Relaxed point defects in HfZr2Si2 (P4/mbm)

Each is one defect in a periodic cell, named by the atoms that it adds and removes. Nearby atoms may have rearranged, and its site needn't be the most stable one. Unless it was free, the lattice is the bulk crystal's, which may come from another functional.

One Hf vacancy (Hf11Si24Zr24), relaxed in r2SCAN:
59
Lattice="7.0558 7.0558 0 -7.0558 7.0558 0 0 0 11.1366" pbc="T T T"
Si 0.887 2.713 0
Hf -3.528 3.528 0
Hf 3.528 3.528 0
Si -0.858 4.401 0
Si -4.343 6.168 0
Si 2.655 6.198 0
Hf 0 7.056 0
Si -2.655 7.914 0
Si 4.343 7.943 0
Si 0.858 9.711 0
Si -0.887 11.399 0
Zr -1.203 2.273 1.831
Zr 4.783 5.853 1.831
Zr -4.783 8.258 1.831
Zr 1.203 11.838 1.831
Zr 1.229 4.758 1.855
Zr -2.298 5.827 1.855
Zr 2.298 8.284 1.855
Zr -1.229 9.354 1.855
Si 0.872 2.649 3.708
Hf -3.528 3.528 3.676
Hf 3.528 3.528 3.676
Si -0.867 4.388 3.701
Si -4.407 6.184 3.708
Si 2.668 6.189 3.701
Hf 0 7.056 3.717
Si -2.668 7.923 3.701
Si 4.407 7.927 3.708
Si 0.867 9.724 3.701
Si -0.872 11.463 3.708
Hf 0 0 3.869
Zr -1.235 2.323 5.568
Zr 1.224 4.753 5.568
Zr -2.303 5.831 5.568
Zr 4.733 5.821 5.568
Zr -4.733 8.291 5.568
Zr 2.303 8.28 5.568
Zr -1.224 9.359 5.568
Zr 1.235 11.789 5.568
Hf 0 0 7.268
Si 0.872 2.649 7.429
Si -0.867 4.388 7.436
Si -4.407 6.184 7.429
Si 2.668 6.189 7.436
Hf 0 7.056 7.419
Si -2.668 7.923 7.436
Si 4.407 7.927 7.429
Si 0.867 9.724 7.436
Si -0.872 11.463 7.429
Hf -3.528 3.528 7.46
Hf 3.528 3.528 7.46
Zr -1.203 2.273 9.306
Zr 1.229 4.758 9.282
Zr -2.298 5.827 9.282
Zr 4.783 5.853 9.306
Zr -4.783 8.258 9.306
Zr 2.298 8.284 9.282
Zr -1.229 9.354 9.282
Zr 1.203 11.838 9.306

One Zr vacancy (Hf12Si24Zr23), relaxed in r2SCAN:
59
Lattice="7.0558 7.0558 0 -7.0558 7.0558 0 0 0 11.1366" pbc="T T T"
Hf 0.001 0.004 0.003
Hf -3.524 3.529 0.003
Hf 3.516 3.536 0.015
Si 2.642 6.169 0.046
Hf 0.008 7.044 0.015
Si 0.868 9.709 0
Si -0.875 11.452 0
Zr -1.206 2.322 1.856
Zr -2.314 5.815 1.856
Zr 4.771 5.855 1.856
Zr -4.769 8.27 1.856
Zr 2.327 8.299 1.856
Zr -1.235 9.349 1.856
Zr 1.219 11.803 1.856
Hf 0.001 0.004 3.709
Si 0.87 2.663 3.722
Hf -3.524 3.529 3.709
Hf 3.516 3.536 3.697
Si -0.865 4.398 3.722
Si -4.401 6.183 3.718
Si 2.642 6.169 3.667
Hf 0.008 7.044 3.697
Si -2.66 7.923 3.716
Si 4.398 7.925 3.719
Si 0.868 9.709 3.712
Si -0.875 11.452 3.712
Zr -1.218 2.31 5.568
Zr 1.233 4.761 5.577
Zr -2.302 5.827 5.562
Zr 4.749 5.837 5.558
Zr -4.757 8.282 5.562
Zr 2.309 8.277 5.558
Zr -1.224 9.36 5.571
Zr 1.22 11.804 5.564
Hf 0.002 0.001 7.424
Si 0.879 2.668 7.424
Hf -3.527 3.53 7.424
Hf 3.533 3.533 7.424
Si -0.86 4.407 7.424
Si -4.4 6.184 7.424
Si 2.663 6.191 7.424
Hf 0.005 7.061 7.424
Si -2.661 7.922 7.424
Si 4.403 7.931 7.424
Si 0.874 9.713 7.424
Si -0.87 11.458 7.424
Zr -1.218 2.31 9.281
Zr 1.233 4.761 9.272
Zr -2.302 5.827 9.287
Zr 4.749 5.837 9.291
Zr -4.757 8.282 9.287
Zr 2.309 8.277 9.291
Zr -1.224 9.36 9.278
Zr 1.22 11.804 9.285
Si 0.87 2.663 11.126
Si -0.865 4.398 11.126
Si -4.401 6.183 11.131
Si -2.66 7.923 11.132
Si 4.398 7.925 11.13

One Si vacancy (Hf12Si23Zr24), relaxed in r2SCAN:
59
Lattice="7.0558 7.0558 0 -7.0558 7.0558 0 0 0 11.1366" pbc="T T T"
Si 0.873 2.678 0
Hf -3.53 3.541 0
Hf 3.511 3.51 0
Si -0.85 4.401 0
Si -4.397 6.186 0
Hf -0.018 7.039 0
Hf -7.043 7.054 0
Si -2.653 7.931 0
Si 4.397 7.925 0
Si 0.867 9.687 0
Si -0.897 11.451 0
Zr 4.754 5.847 1.842
Zr 2.319 8.282 1.842
Zr 1.218 11.802 1.845
Zr -1.215 2.313 1.85
Zr 1.206 4.734 1.879
Zr -2.304 5.833 1.851
Zr -4.751 8.28 1.851
Zr -1.224 9.359 1.853
Si 0.871 2.658 3.715
Hf 3.522 3.529 3.697
Si -0.87 4.399 3.715
Si -4.399 6.184 3.711
Si 2.659 6.187 3.683
Hf 0.001 7.05 3.697
Hf 7.054 7.054 3.697
Si -2.655 7.928 3.709
Si 4.403 7.931 3.705
Si 0.874 9.709 3.702
Hf 3.526 10.582 3.697
Si -0.875 11.458 3.702
Zr -1.225 2.303 5.568
Zr 1.23 4.758 5.568
Zr -2.307 5.838 5.568
Zr 4.753 5.834 5.568
Zr -4.746 8.277 5.568
Zr 2.307 8.281 5.568
Zr -1.223 9.361 5.568
Zr 1.22 11.803 5.568
Si 0.871 2.658 7.421
Hf 3.522 3.529 7.44
Si -0.87 4.399 7.421
Si -4.399 6.184 7.426
Hf 0.001 7.05 7.44
Hf 7.054 7.054 7.44
Si -2.655 7.928 7.428
Si 4.403 7.931 7.431
Si 0.874 9.709 7.434
Hf 3.526 10.582 7.44
Si -0.875 11.458 7.434
Si 2.659 6.187 7.454
Zr -1.215 2.313 9.286
Zr 1.206 4.734 9.257
Zr -2.304 5.833 9.285
Zr 4.754 5.847 9.295
Zr -4.751 8.28 9.285
Zr 2.319 8.282 9.295
Zr -1.224 9.359 9.284
Zr 1.218 11.802 9.292
